Relaxed crystal structures

LiScP8 (P-1), relaxed in r2SCAN:
{"group": "P-1", "cell": {"a": 5.184, "b": 5.084, "c": 7.555, "alpha": 89.4, "beta": 98.93, "gamma": 89.4}, "sites": [["Sc", "1a", 0, 0, 0], ["Li", "1g", 0, 0.5, 0.5], ["P", "2i", 0.249, 0.3016, 0.2582], ["P", "2i", 0.7432, 0.7944, 0.248], ["P", "2i", 0.3972, 0.6079, 0.0992], ["P", "2i", 0.6027, 0.1116, 0.4018]]}

SrScBrO6 (P312), relaxed in r2SCAN:
{"group": "P312", "cell": {"a": 5.22, "c": 5.239}, "sites": [["Sr", "1a", 0, 0, 0], ["Sc", "1d", "1/3", "2/3", 0.5], ["Br", "1f", "2/3", "1/3", 0.5], ["O", "6l", 0.3977, 0.0434, 0.303]]}

ScClF6 (Cmcm), relaxed in r2SCAN:
{"group": "Cmcm", "cell": {"a": 4.05, "b": 15.891, "c": 7.899}, "sites": [["Sc", "4a", 0, 0, 0], ["Cl", "4c", 0, 0.2111, 0.25], ["F", "4b", 0, 0.5, 0], ["F", "4c", 0, 0.9715, 0.25], ["F", "8f", 0, 0.1227, 0.063], ["F", "8f", 0, 0.2833, 0.1018]]}

Sc(IO3)(SeO4) (P3), relaxed in r2SCAN:
{"group": "P3", "cell": {"a": 5.206, "c": 6.984}, "sites": [["Sc", "1a", 0, 0, 0], ["Se", "1b", "1/3", "2/3", 0.2525], ["I", "1c", "2/3", "1/3", 0.6965], ["O", "3d", 0.0571, 0.3516, 0.1708], ["O", "3d", 0.9476, 0.6595, 0.8147], ["O", "1b", "1/3", "2/3", 0.4843]]}

Sc(IO3)(SeO4) (P1), relaxed in r2SCAN:
{"group": "P1", "cell": {"a": 5.254, "b": 5.214, "c": 7.054, "alpha": 99.19, "beta": 84.12, "gamma": 120.56}, "sites": [["Sc", "1a", 0, 0, 0], ["Se", "1a", 0.3236, 0.7239, 0.2557], ["I", "1a", 0.6807, 0.2704, 0.7007], ["O", "1a", 0.0551, 0.3866, 0.179], ["O", "1a", 0.6437, 0.7547, 0.1806], ["O", "1a", 0.2886, 0.9827, 0.1734], ["O", "1a", 0.9429, 0.6053, 0.8447], ["O", "1a", 0.3439, 0.2444, 0.8085], ["O", "1a", 0.7114, -0.0001, 0.8119], ["O", "1a", 0.3072, 0.7699, 0.4897]]}

CaScIO6 (P-31c), relaxed in r2SCAN:
{"group": "P-31c", "cell": {"a": 5.311, "c": 9.794}, "sites": [["Ca", "2b", 0, 0, 0], ["Sc", "2c", "1/3", "2/3", 0.25], ["I", "2d", "2/3", "1/3", 0.25], ["O", "12i", 0.3836, 0.0321, 0.1418]]}

Sc4C3 (I-43d), relaxed in LAK:
{"group": "I-43d", "cell": {"a": 7.239}, "sites": [["Sc", "16c", 0.0494, 0.0494, 0.0494], ["C", "12a", 0.375, 0, 0.25]]}

Sc(BrO3)(SeO4) (P3), relaxed in r2SCAN:
{"group": "P3", "cell": {"a": 5.146, "c": 7.091}, "sites": [["Sc", "1a", 0, 0, 0], ["Se", "1b", "1/3", "2/3", 0.2468], ["Br", "1c", "2/3", "1/3", 0.7162], ["O", "3d", 0.0524, 0.353, 0.1601], ["O", "3d", 0.936, 0.6479, 0.8095], ["O", "1b", "1/3", "2/3", 0.473]]}

Be3ScN3 (P63/mmc), relaxed in LAK:
{"group": "P6_3/mmc", "cell": {"a": 2.982, "c": 14.952}, "sites": [["Sc", "2a", 0, 0, 0], ["Be", "4f", "1/3", "2/3", 0.1391], ["Be", "2d", "1/3", "2/3", 0.75], ["N", "4f", "1/3", "2/3", 0.5913], ["N", "2c", "1/3", "2/3", 0.25]]}

Sc4C3 (I4/mmm), relaxed in r2SCAN:
{"group": "I4/mmm", "cell": {"a": 4.648, "c": 9.514}, "sites": [["Sc", "4c", 0, 0.5, 0], ["Sc", "4e", 0, 0, 0.2681], ["C", "2b", 0, 0, 0.5], ["C", "4d", 0, 0.5, 0.25]]}

Sc4C3 (R-3m), relaxed in r2SCAN:
{"group": "R-3m", "cell": {"a": 3.524, "c": 28.366}, "sites": [["Sc", "6c", 0, 0, 0.1246], ["Sc", "6c", 0, 0, 0.3756], ["C", "3a", 0, 0, 0], ["C", "6c", 0, 0, 0.7668]]}
